Relaxed structures from a DFT study of monolayer H-MoTe2 on a polar monolayer of α-In2Se3-type Ga2S3; 1×1 on 1×1 cells, the polar layer strained to fit

They can include metastable forms, forms that only their symmetry keeps from distorting, and reference structures, such as a clean host or a free molecule. Many lattices were held, and may come from another functional.

A free-standing sheet (2 Ga and 3 S atoms), relaxed in r2SCAN+rVV10:
5
Lattice="3.0624 -1.7681 0 3.0624 1.7681 0 0 0 20" pbc="T T F"
S 0 0 7.018
Ga 2.042 0 8.089
S 2.042 0 10.276
Ga 4.083 0 11.83
S 0 0 12.98

A free-standing sheet (2 Ga and 3 S atoms), relaxed in rev-vdW-DF2:
5
Lattice="3.0509 -1.7614 0 3.0509 1.7614 0 0 0 20" pbc="T T F"
S 0 0 6.973
Ga 2.034 0 8.078
S 2.034 0 10.284
Ga 4.068 0 11.845
S 0 0 13.025

A free-standing sheet (2 Ga, 1 Mo, 3 S and 2 Te atoms), loosely relaxed in rev-vdW-DF2:
8
Lattice="3.0509 -1.7614 0 3.0509 1.7614 0 0 0 27" pbc="T T F"
S 4.068 0 6.736
Ga 0 0 7.841
S 0 0 10.048
Ga 2.034 0 11.607
S 4.068 0 12.793
Te 4.068 0 16.645
Mo 0 0 18.463
Te 4.068 0 20.278

A free-standing sheet (2 Ga, 1 Mo, 3 S and 2 Te atoms), loosely relaxed in rev-vdW-DF2:
8
Lattice="3.0509 -1.7614 0 3.0509 1.7614 0 0 0 27" pbc="T T F"
S 4.068 0 7.041
Ga 0 0 8.147
S 0 0 10.355
Ga 2.034 0 11.911
S 4.068 0 13.1
Te 2.034 0 16.332
Mo 4.068 0 18.149
Te 2.034 0 19.964

A free-standing sheet (2 Ga, 1 Mo, 3 S and 2 Te atoms), loosely relaxed in rev-vdW-DF2:
8
Lattice="3.0509 -1.7614 0 3.0509 1.7614 0 0 0 27" pbc="T T F"
S 4.068 0 7.042
Ga 0 0 8.147
S 0 0 10.354
Ga 2.034 0 11.911
S 4.068 0 13.102
Te 0 0 16.332
Mo 2.034 0 18.148
Te 0 0 19.965

A free-standing sheet (2 Ga, 1 Mo, 3 S and 2 Te atoms), loosely relaxed in rev-vdW-DF2:
8
Lattice="3.0509 -1.7614 0 3.0509 1.7614 0 0 0 27" pbc="T T F"
S 4.068 0 7
Ga 0 0 8.105
S 0 0 10.316
Ga 2.034 0 11.869
S 4.068 0 13.058
Te 2.034 0 16.401
Mo 0 0 18.217
Te 2.034 0 20.034

A free-standing sheet (2 Ga, 1 Mo, 3 S and 2 Te atoms), loosely relaxed in rev-vdW-DF2:
8
Lattice="3.0509 -1.7614 0 3.0509 1.7614 0 0 0 27" pbc="T T F"
S 4.068 0 6.74
Ga 0 0 7.845
S 0 0 10.052
Ga 2.034 0 11.611
S 4.068 0 12.797
Te 4.068 0 16.638
Mo 2.034 0 18.455
Te 4.068 0 20.271

A free-standing sheet (2 Ga, 1 Mo, 3 S and 2 Te atoms), relaxed in r2SCAN+rVV10:
8
Lattice="3.0624 -1.7681 0 3.0624 1.7681 0 0 0 27" pbc="T T F"
S 4.083 0 7.076
Ga 0 0 8.147
S 0 0 10.336
Ga 2.042 0 11.885
S 4.083 0 13.041
Te 0 0 16.355
Mo 4.083 0 18.154
Te 0 0 19.952

A free-standing sheet (2 Ga, 1 Mo, 3 S and 2 Te atoms), loosely relaxed in rev-vdW-DF2:
8
Lattice="3.0509 -1.7614 0 3.0509 1.7614 0 0 0 27" pbc="T T F"
S 2.034 0 6.982
Ga 0 0 8.162
S 4.068 0 9.722
Ga 4.068 0 11.928
S 2.034 0 13.037
Te 4.068 0 16.434
Mo 0 0 18.249
Te 4.068 0 20.066

A free-standing sheet (2 Ga, 1 Mo, 3 S and 2 Te atoms), loosely relaxed in rev-vdW-DF2:
8
Lattice="3.0509 -1.7614 0 3.0509 1.7614 0 0 0 27" pbc="T T F"
S 2.034 0 6.708
Ga 0 0 7.887
S 4.068 0 9.448
Ga 4.068 0 11.654
S 2.034 0 12.763
Te 2.034 0 16.692
Mo 4.068 0 18.51
Te 2.034 0 20.325

A free-standing sheet (2 Ga, 1 Mo, 3 S and 2 Te atoms), loosely relaxed in rev-vdW-DF2:
8
Lattice="3.0509 -1.7614 0 3.0509 1.7614 0 0 0 27" pbc="T T F"
S 2.034 0 6.709
Ga 0 0 7.889
S 4.068 0 9.449
Ga 4.068 0 11.655
S 2.034 0 12.764
Te 2.034 0 16.69
Mo 0 0 18.508
Te 2.034 0 20.323

A free-standing sheet (2 Ga, 1 Mo, 3 S and 2 Te atoms), loosely relaxed in rev-vdW-DF2:
8
Lattice="3.0509 -1.7614 0 3.0509 1.7614 0 0 0 27" pbc="T T F"
S 2.034 0 6.999
Ga 0 0 8.179
S 4.068 0 9.739
Ga 4.068 0 11.946
S 2.034 0 13.056
Te 0 0 16.404
Mo 4.068 0 18.219
Te 0 0 20.036

A free-standing sheet (2 Ga, 1 Mo, 3 S and 2 Te atoms), loosely relaxed in rev-vdW-DF2:
8
Lattice="3.0509 -1.7614 0 3.0509 1.7614 0 0 0 27" pbc="T T F"
S 2.034 0 7.011
Ga 0 0 8.191
S 4.068 0 9.751
Ga 4.068 0 11.958
S 2.034 0 13.068
Te 4.068 0 16.383
Mo 2.034 0 18.201
Te 4.068 0 20.016

A free-standing sheet (2 Ga, 1 Mo, 3 S and 2 Te atoms), relaxed in r2SCAN+rVV10:
8
Lattice="3.0624 -1.7681 0 3.0624 1.7681 0 0 0 27" pbc="T T F"
S 2.042 0 7.05
Ga 0 0 8.201
S 4.083 0 9.754
Ga 4.083 0 11.941
S 2.042 0 13.012
Te 0 0 16.399
Mo 2.042 0 18.198
Te 0 0 19.996

A free-standing sheet (2 Ga, 1 Mo, 3 S and 2 Te atoms), relaxed in rev-vdW-DF2:
8
Lattice="3.0509 -1.7614 0 3.0509 1.7614 0 0 0 27" pbc="T T F"
S 4.068 0 7.053
Ga 0 0 8.158
S 0 0 10.366
Ga 2.034 0 11.923
S 4.068 0 13.111
Te 0 0 16.312
Mo 4.068 0 18.131
Te 0 0 19.946

A free-standing sheet (2 Ga, 1 Mo, 3 S and 2 Te atoms), relaxed in rev-vdW-DF2:
8
Lattice="3.0509 -1.7614 0 3.0509 1.7614 0 0 0 27" pbc="T T F"
S 2.034 0 7.02
Ga 0 0 8.2
S 4.068 0 9.76
Ga 4.068 0 11.967
S 2.034 0 13.076
Te 0 0 16.369
Mo 2.034 0 18.187
Te 0 0 20.002

A free-standing sheet (2 Ga and 3 S atoms), relaxed in optB86b-vdW:
5
Lattice="3.047 -1.7592 0 3.047 1.7592 0 0 0 20" pbc="T T F"
S 0 0 6.974
Ga 2.031 0 8.08
S 2.031 0 10.284
Ga 4.063 0 11.843
S 0 0 13.024

A free-standing sheet (2 Ga, 1 Mo, 3 S and 2 Te atoms), relaxed in optB86b-vdW:
8
Lattice="3.047 -1.7592 0 3.047 1.7592 0 0 0 27" pbc="T T F"
S 4.063 0 7.051
Ga 0 0 8.157
S 0 0 10.363
Ga 2.031 0 11.919
S 4.063 0 13.107
Te 0 0 16.314
Mo 4.063 0 18.133
Te 0 0 19.949

A free-standing sheet (2 Ga, 1 Mo, 3 S and 2 Te atoms), relaxed in optB86b-vdW:
8
Lattice="3.047 -1.7592 0 3.047 1.7592 0 0 0 27" pbc="T T F"
S 2.031 0 7.017
Ga 0 0 8.198
S 4.063 0 9.757
Ga 4.063 0 11.962
S 2.031 0 13.071
Te 0 0 16.37
Mo 2.031 0 18.189
Te 0 0 20.005
